Relaxed crystal structures

Ba(O2)3 (C2/c), relaxed in r2SCAN:
{"group": "C2/c", "cell": {"a": 9.588, "b": 5.938, "c": 8.003, "beta": 91.53}, "sites": [["Ba", "4e", 0, 0.2201, 0.25], ["O", "8f", 0.0428, 0.4343, 0.9582], ["O", "8f", 0.1602, 0.0599, 0.5329], ["O", "8f", 0.2082, 0.153, 0.6643]]}

Ba3SrSc2Os2O12 (Pn-3m), relaxed in r2SCAN:
{"group": "Pn-3m", "origin": 2, "cell": {"a": 8.12}, "sites": [["Sr", "2a", 0.25, 0.25, 0.25], ["Ba", "6d", 0.25, 0.75, 0.75], ["Os", "4b", 0, 0, 0], ["Sc", "4c", 0.5, 0.5, 0.5], ["O", "24k", 0.0021, 0.0021, 0.2421]]}

Ba3SrAl2Os2O12 (Pn-3m), relaxed in r2SCAN:
{"group": "Pn-3m", "origin": 2, "cell": {"a": 7.862}, "sites": [["Sr", "2a", 0.25, 0.25, 0.25], ["Ba", "6d", 0.25, 0.75, 0.75], ["Os", "4b", 0, 0, 0], ["Al", "4c", 0.5, 0.5, 0.5], ["O", "24k", 0.0026, 0.0026, 0.2523]]}

Ba3SrHf2Re2O12 (Pn-3m), relaxed in r2SCAN:
{"group": "Pn-3m", "origin": 2, "cell": {"a": 8.191}, "sites": [["Sr", "2a", 0.25, 0.25, 0.25], ["Ba", "6d", 0.25, 0.75, 0.75], ["Re", "4b", 0, 0, 0], ["Hf", "4c", 0.5, 0.5, 0.5], ["O", "24k", 0.0021, 0.0021, 0.2468]]}

Ba3SrTi2Re2O12 (Pn-3m), relaxed in r2SCAN:
{"group": "Pn-3m", "origin": 2, "cell": {"a": 7.995}, "sites": [["Sr", "2a", 0.25, 0.25, 0.25], ["Ba", "6d", 0.25, 0.75, 0.75], ["Re", "4b", 0, 0, 0], ["Ti", "4c", 0.5, 0.5, 0.5], ["O", "24k", 0.0022, 0.0022, 0.2514]]}

Ba3SrTa2Mo2O12 (Pn-3m), relaxed in r2SCAN:
{"group": "Pn-3m", "origin": 2, "cell": {"a": 8.168}, "sites": [["Sr", "2a", 0.25, 0.25, 0.25], ["Ba", "6d", 0.25, 0.75, 0.75], ["Mo", "4b", 0, 0, 0], ["Ta", "4c", 0.5, 0.5, 0.5], ["O", "24k", 0.0019, 0.0019, 0.256]]}

Ba3SrTi2Tc2O12 (Pn-3m), relaxed in r2SCAN:
{"group": "Pn-3m", "origin": 2, "cell": {"a": 7.99}, "sites": [["Sr", "2a", 0.25, 0.25, 0.25], ["Ba", "6d", 0.25, 0.75, 0.75], ["Tc", "4b", 0, 0, 0], ["Ti", "4c", 0.5, 0.5, 0.5], ["O", "24k", 0.0021, 0.0021, 0.2524]]}

Ba3SrTi2Re2O12 (Pn-3m), relaxed in r2SCANh:
{"group": "Pn-3m", "origin": 2, "cell": {"a": 7.981}, "sites": [["Sr", "2a", 0.25, 0.25, 0.25], ["Ba", "6d", 0.25, 0.75, 0.75], ["Re", "4b", 0, 0, 0], ["Ti", "4c", 0.5, 0.5, 0.5], ["O", "24k", 0.0022, 0.0022, 0.2525]]}

Ba3SrZr2Re2O12 (Pn-3m), relaxed in r2SCAN:
{"group": "Pn-3m", "origin": 2, "cell": {"a": 8.215}, "sites": [["Sr", "2a", 0.25, 0.25, 0.25], ["Ba", "6d", 0.25, 0.75, 0.75], ["Re", "4b", 0, 0, 0], ["Zr", "4c", 0.5, 0.5, 0.5], ["O", "24k", 0.002, 0.002, 0.2455]]}

Ba3SrMg2Ir2O12 (Pn-3m), relaxed in r2SCAN:
{"group": "Pn-3m", "origin": 2, "cell": {"a": 8.031}, "sites": [["Sr", "2a", 0.25, 0.25, 0.25], ["Ba", "6d", 0.25, 0.75, 0.75], ["Ir", "4b", 0, 0, 0], ["Mg", "4c", 0.5, 0.5, 0.5], ["O", "24k", 0.0021, 0.0021, 0.2408]]}
